Relaxed point defects in Hf4Fe4Ge7 (I4/mmm)

Each is one defect in a periodic cell, named by the atoms that it adds and removes. Nearby atoms may have rearranged, and its site needn't be the most stable one. Unless it was free, the lattice is the bulk crystal's, which may come from another functional.

One Fe vacancy (Fe31Ge56Hf32, net moment 2.5 μB), relaxed in r2SCAN:
119
Lattice="0 0 -10.2583 -13.399 0 0 -13.399 13.399 -20.5167" pbc="T T T"
Hf -24.209 13.389 -28.204
Ge -21.36 13.385 -28.223
Fe -22.11 11.404 -26.931
Fe -18.109 11.406 -26.933
Hf -15.236 11.563 -25.653
Hf -11.568 11.563 -25.645
Ge -20.104 12.147 -25.65
Fe -22.095 11.402 -24.364
Fe -18.104 11.407 -24.365
Hf -18.269 8.531 -23.077
Hf -8.536 8.531 -23.082
Ge -20.099 10.533 -23.087
Ge -16.138 10.666 -23.083
Ge -10.663 10.657 -23.079
Hf -13.403 10.827 -23.088
Hf -24.21 13.39 -23.075
Ge -21.351 13.393 -23.077
Fe -15.388 8.705 -21.797
Fe -11.401 8.688 -21.816
Fe -22.094 11.388 -21.797
Fe -18.108 11.401 -21.798
Hf -17.498 6.705 -20.512
Ge -14.623 6.707 -20.503
Hf -20.108 9.289 -20.523
Ge -17.351 9.439 -20.505
Ge -9.51 9.4 -20.504
Ge -13.337 9.537 -20.533
Hf -15.219 11.56 -20.528
Hf -11.571 11.565 -20.528
Ge -20.113 12.138 -20.504
Ge -22.965 13.389 -20.508
Ge -17.227 13.394 -20.516
Ge -6.701 6.7 -19.233
Fe -15.329 8.703 -19.236
Fe -22.139 11.359 -19.234
Fe -18.11 11.403 -19.237
Ge -13.391 5.475 -17.966
Ge -20.108 10.532 -17.961
Ge -10.699 10.589 -17.965
Ge -16.143 10.657 -17.965
Hf -13.409 10.812 -17.955
Ge -16.251 6.71 -17.95
Ge -10.562 6.762 -17.936
Hf -18.27 8.53 -17.948
Hf -8.533 8.527 -17.94
Ge -13.371 7.983 -17.847
Fe -15.387 4.705 -16.673
Fe -11.394 4.711 -16.672
Ge -20.09 6.699 -16.665
Fe -15.411 8.702 -16.658
Fe -11.41 8.697 -16.653
Ge -13.392 3.838 -15.398
Ge -17.355 3.961 -15.388
Ge -9.433 3.961 -15.386
Hf -6.696 4.115 -15.387
Hf -17.501 6.696 -15.38
Ge -14.641 6.712 -15.405
Ge -12.132 6.705 -15.382
Hf -9.272 6.696 -15.38
Hf -20.108 9.288 -15.394
Ge -17.372 9.438 -15.384
Ge -9.441 9.436 -15.39
Ge -13.402 9.566 -15.382
Fe -15.381 4.718 -14.105
Fe -11.401 4.697 -14.109
Ge -20.094 6.699 -14.101
Fe -15.401 8.697 -14.101
Fe -11.398 8.701 -14.105
Hf -13.402 2.598 -12.83
Ge -16.137 2.743 -12.822
Ge -10.661 2.726 -12.826
Ge -6.698 2.865 -12.821
Hf -18.261 4.868 -12.82
Hf -8.535 4.863 -12.816
Ge -13.386 5.457 -12.806
Ge -16.261 6.706 -12.812
Ge -10.533 6.697 -12.829
Ge -13.394 7.966 -12.828
Fe -11.397 4.688 -11.553
Fe -8.693 1.99 -11.536
Fe -4.704 1.993 -11.537
Fe -15.394 4.712 -11.537
Ge -20.098 6.701 -11.536
Ge -12.115 6.728 -10.363
Ge -6.701 1.245 -10.25
Hf -15.225 1.835 -10.261
Hf -11.569 1.829 -10.262
Ge -13.389 3.848 -10.261
Ge -17.356 3.964 -10.252
Hf -6.699 4.111 -10.257
Hf -9.287 6.69 -10.256
Ge -9.442 3.956 -10.245
Ge 0.001 -0.001 -8.978
Fe -8.696 1.989 -8.973
Fe -4.705 1.994 -8.976
Fe -15.382 4.716 -8.976
Fe -11.396 4.77 -8.975
Ge -5.455 -0.001 -7.702
Hf -2.589 0.001 -7.695
Hf -13.393 2.6 -7.699
Ge -16.134 2.743 -7.7
Ge -10.66 2.747 -7.705
Ge -6.704 2.871 -7.694
Hf -18.263 4.874 -7.692
Hf -8.539 4.88 -7.682
Ge -13.398 0.001 -6.416
Fe -8.697 1.991 -6.412
Fe -4.707 1.996 -6.415
Ge -9.566 -0.001 -5.124
Ge -3.834 0.002 -5.131
Ge -6.699 1.252 -5.13
Hf -15.23 1.837 -5.132
Hf -11.567 1.83 -5.133
Ge -13.4 0.005 -3.851
Fe -8.692 1.995 -3.845
Fe -4.704 1.995 -3.847
Ge -5.448 0 -2.564
Hf -2.585 0.003 -2.565
Ge -13.4 0.008 -1.287
